Relaxed point defects in ZnFe2Rh3 (P-3m1)

Each is one defect in a periodic cell, named by the atoms that it adds and removes. Nearby atoms may have rearranged, and its site needn't be the most stable one. Unless it was free, the lattice is the bulk crystal's, which may come from another functional.

One Fe vacancy (Fe23Rh36Zn12, net moment 103.6 μB), relaxed in r2SCAN:
71
Lattice="8.4316 0 -5.1969 -4.2158 7.302 -5.1969 4.2158 7.302 5.1969" pbc="T T T"
Rh 6.313 3.664 -7.791
Rh 4.21 7.333 -7.799
Rh 6.3 10.933 -7.799
Fe 4.206 4.919 -6.908
Fe 2.123 8.533 -6.899
Fe 6.304 8.525 -6.899
Rh 2.087 6.093 -6.101
Rh 6.326 6.085 -6.107
Rh 4.216 9.736 -6.145
Zn 8.427 0.023 -5.183
Zn 6.346 3.644 -5.183
Zn 2.101 3.656 -5.195
Zn -0.034 7.304 -5.189
Zn 4.213 7.313 -5.205
Zn 2.118 10.95 -5.205
Zn 6.316 10.945 -5.205
Rh 6.326 1.225 -4.274
Rh -0.007 4.866 -4.275
Rh 4.221 4.873 -4.304
Rh 8.437 4.862 -4.274
Rh -2.116 8.517 -4.274
Rh 2.093 8.512 -4.287
Rh 6.337 8.509 -4.287
Rh 4.217 12.187 -4.287
Rh 8.424 12.172 -4.304
Fe 4.216 9.736 -3.558
Fe 4.238 2.435 -3.511
Fe -2.12 6.103 -3.511
Fe 2.111 6.081 -3.507
Fe 6.344 6.07 -3.511
Fe -0.023 9.726 -3.511
Fe 8.433 9.741 -3.507
Fe 6.327 13.412 -3.511
Rh 4.204 0.001 -2.591
Rh 6.353 3.64 -2.602
Rh 2.125 3.654 -2.594
Rh 0.005 7.291 -2.591
Rh 4.227 7.303 -2.605
Rh 8.439 7.312 -2.591
Rh 2.104 10.943 -2.605
Rh 6.317 10.962 -2.605
Fe 2.094 1.218 -1.662
Fe 8.436 4.848 -1.702
Fe 0.006 4.855 -1.662
Fe 4.265 4.851 -1.711
Fe 2.115 8.51 -1.686
Fe 6.328 8.529 -1.686
Fe 10.547 8.531 -1.662
Fe -0.039 12.136 -1.711
Fe 4.205 12.168 -1.686
Rh 0 2.434 -0.912
Rh 4.214 2.432 -0.91
Rh 2.132 6.074 -0.914
Rh 6.341 6.099 -0.904
Rh 10.538 6.087 -0.91
Rh 0.004 9.714 -0.904
Rh 4.216 9.736 -0.918
Rh 8.429 9.762 -0.914
Rh 2.086 13.372 -0.914
Zn 2.09 3.635 0.013
Zn 0.015 7.272 0.008
Zn 4.223 7.306 0.002
Zn 8.45 7.33 0.008
Zn 2.107 10.945 0.002
Rh 4.218 4.861 0.893
Rh 2.113 8.514 0.922
Rh 6.325 8.526 0.922
Fe 2.098 6.065 1.686
Fe 6.318 6.084 1.69
Fe 4.216 9.736 1.728
Rh 4.21 7.286 2.603
